Relaxed surfaces of AgCu4I5 (I-4)

Miller indices refer to the conventional cell with roughly a = 9.7 Å, c = 6.1 Å. A slab's termination, or an adsorbate's site, needn't be the most stable one. Unless it was free, the lattice is the bulk crystal's, which may come from another functional.

A (120) slab (5 Ag, 20 Cu and 25 I atoms), relaxed in r2SCAN:
50
Lattice="6.1492 0 0 0 21.6306 0 0 0 23.3106" pbc="T T F"
I 4.275 0.112 6.901
I 4.61 12.855 7.188
I 4.732 17.525 7.232
I 4.518 4.37 7.298
I 4.47 8.624 7.293
Cu 3.42 2.215 8.001
Cu 3.41 6.486 8.138
Cu 3.496 10.802 8.132
Cu 3.585 19.617 8.068
Ag 4.214 15.19 8.807
Ag 5.815 21.465 9.201
Cu 5.972 4.287 9.435
I 1.239 6.514 9.423
Cu 5.939 8.739 9.408
Cu 5.908 13.009 9.403
Cu 6.031 17.255 9.433
I 1.419 2.192 9.537
I 1.371 10.843 9.514
I 1.378 15.111 9.466
I 1.574 19.364 9.617
Cu 3.045 15.179 11.452
Cu 2.907 10.828 11.615
I 4.44 12.976 11.586
I 4.44 0.002 11.724
Cu 2.907 2.151 11.695
I 4.58 4.162 11.658
Ag 2.989 6.489 11.655
I 4.58 8.817 11.653
I 4.586 17.305 11.655
Cu 3.045 19.43 11.858
I 1.574 15.245 13.693
I 1.371 2.135 13.796
I 1.419 10.786 13.774
I 1.378 19.498 13.845
Cu 5.939 4.24 13.903
I 1.239 6.464 13.888
Cu 5.972 8.692 13.876
Cu 6.031 17.354 13.878
Cu 5.908 21.6 13.907
Ag 5.815 13.144 14.109
Ag 4.214 19.419 14.503
Cu 3.496 2.176 15.178
Cu 3.41 6.492 15.172
Cu 3.585 14.992 15.243
Cu 3.42 10.763 15.31
I 4.47 4.354 16.018
I 4.518 8.609 16.013
I 4.61 0.124 16.123
I 4.732 17.084 16.079
I 4.275 12.866 16.41

A (312) slab (5 Ag, 20 Cu and 25 I atoms), relaxed in r2SCAN with the first 10 atoms held:
50
Lattice="7.4994 0 0 2.4574 17.6913 0 0 0 23.3731" pbc="T T F"
I 6.305 4.468 11.537
Cu 1.263 3.585 11.678
Cu 6.262 7.074 11.728
I 3.75 7.795 11.683
Ag 3.718 10.624 11.695
I 8.55 11.564 11.723
Cu 8.672 14.176 11.665
I 6.207 15.047 11.695
Cu 6.174 17.661 11.709
I 1.309 0.977 11.836
I 1.476 0.928 6.857
I 6.213 4.196 7.207
I 3.554 8.006 7.242
I 8.667 11.527 7.326
I 6.206 15.059 7.364
Cu 0.834 3.075 8.002
Cu 3.241 10.34 8.146
Cu 5.819 17.46 8.067
Cu 8.291 13.876 8.169
Ag 5.34 6.426 8.799
Ag 0.254 0.31 9.279
Cu 4.97 3.681 9.397
Cu 2.616 7.053 9.433
I 5.061 11.566 9.41
I 2.449 4.393 9.498
Cu 7.544 10.617 9.462
Cu 5.008 14.196 9.491
I 4.939 0.98 9.621
I 7.598 8.015 9.631
I 2.522 15.054 9.577
I 2.583 15.075 13.735
I 5.035 0.802 13.841
I 2.415 4.498 13.824
I 7.494 8.052 13.813
Cu 2.446 7.134 13.884
Cu 2.517 17.67 13.941
Cu 7.522 10.789 14.003
I 5.005 11.576 14.018
Cu 5.141 14.247 13.956
Ag 5.217 3.675 14.073
Ag 7.821 13.567 14.61
Cu 5.666 17.425 15.245
Cu 0.748 3.318 15.33
Cu 5.887 6.79 15.305
Cu 3.269 10.24 15.305
I 3.704 7.864 16.02
I 1.144 0.934 16.083
I 8.701 11.341 16.209
I 6.028 15.12 16.201
I 6.375 4.592 16.438

A (130) slab (8 Ag, 32 Cu and 40 I atoms), relaxed in r2SCAN with the first 26 atoms held:
80
Lattice="12.2984 0 0 3.0746 15.2952 0 0 0 26.6361" pbc="T T F"
Cu 3.077 14.732 11.474
Cu 9.226 14.732 11.474
I 1.537 1.53 11.789
I 7.687 1.53 11.789
Cu 6.151 3.622 12.103
Cu 12.3 3.622 12.103
I 1.417 5.778 12.526
I 7.566 5.778 12.526
Cu 6.147 7.962 12.755
Cu 12.296 7.962 12.755
I 7.807 9.969 12.978
I 13.956 9.969 12.978
Ag 6.149 12.236 13.318
Ag 12.298 12.236 13.318
I 7.807 14.503 13.658
I 13.956 14.503 13.658
Cu 3.073 1.215 13.881
Cu 9.222 1.215 13.881
I 4.492 3.399 14.11
I 10.641 3.399 14.11
Cu 3.077 5.555 14.533
Cu 9.226 5.555 14.533
I 4.612 7.648 14.848
I 10.761 7.648 14.848
Cu 3.077 9.74 15.162
Cu 9.226 9.74 15.162
I 7.794 2.157 7.438
I 1.826 2.258 7.36
I 1.341 6.507 7.67
I 7.461 6.523 7.722
Cu 6.819 4.194 8.493
Cu 12.934 4.211 8.452
I 13.874 10.626 8.654
I 7.687 10.693 8.678
Ag 0.963 0.24 9.048
Cu 6.613 8.442 9.107
Cu 12.763 8.386 9.099
I 7.717 14.949 9.36
I 13.642 14.905 9.437
Cu 3.126 1.749 9.595
Cu 9.057 1.901 9.596
Cu 12.762 12.541 9.825
Cu 6.619 12.719 9.755
I 10.882 3.824 9.926
I 4.694 3.874 9.953
Ag 8.909 5.92 10.015
Ag 2.752 5.992 10.016
I 4.616 8.24 10.648
I 10.766 8.217 10.63
Cu 3.02 10.308 10.767
Cu 9.167 10.287 10.753
I 4.451 12.523 11.058
I 10.582 12.504 11.086
I 4.444 11.958 15.571
I 10.587 11.96 15.554
Cu 3.028 14.188 15.871
Cu 9.161 14.165 15.88
I 7.698 0.93 16.004
I 1.534 0.972 15.99
Ag 5.841 3.18 16.615
Ag 11.964 3.271 16.628
I 7.772 5.308 16.683
I 1.658 5.35 16.712
Cu 12.765 11.934 16.818
Cu 6.612 11.758 16.87
Cu 12.124 7.263 17.042
Cu 6.199 7.431 17.041
I 13.64 9.565 17.194
I 7.71 9.528 17.274
Cu 3.532 0.739 17.518
Cu 9.691 0.788 17.55
Ag 4.018 8.907 17.596
I 7.677 13.783 17.956
I 13.884 13.846 17.983
Cu 9.897 5.02 18.145
Cu 3.717 4.93 18.175
I 4.41 2.627 18.941
I 10.541 2.698 18.94
I 10.866 7.055 19.207
I 4.901 6.887 19.269

A (211) slab (3 Ag, 12 Cu and 15 I atoms), relaxed in r2SCAN with the first 10 atoms held:
30
Lattice="7.4994 0 0 3.7179 10.8428 0 0 0 24.4354" pbc="T T F"
I 3.571 7.418 10.738
Ag 6.239 6.491 10.899
I 6.271 3.717 11.453
Cu 1.283 3.02 11.641
I 1.327 0.428 11.976
Cu 7.502 10.433 12.29
Cu 2.456 6.898 13.044
I 7.548 7.91 12.967
I 2.489 4.333 13.552
Cu 4.954 3.474 13.697
I 5.925 3.013 6.98
I 4.981 10.088 7.778
I 7.483 6.812 8.363
Ag 7.862 1.822 8.5
Cu 7.111 9.25 8.843
Cu 5.23 2.555 9.338
I 2.586 3.421 9.413
Cu 9.482 5.864 9.507
Cu 3.735 10.096 9.997
I 8.722 10.808 10.036
I 4.933 0.886 14.258
Ag 0.269 0.131 14.593
I 3.936 8.095 14.981
Cu 8.935 7.853 15.228
Cu 8.381 3.39 15.278
Cu 6.51 7.134 15.289
I 6.208 4.629 15.683
Cu 3.28 0.015 15.987
I 1.376 1.45 16.804
I 7.501 8.656 17.166
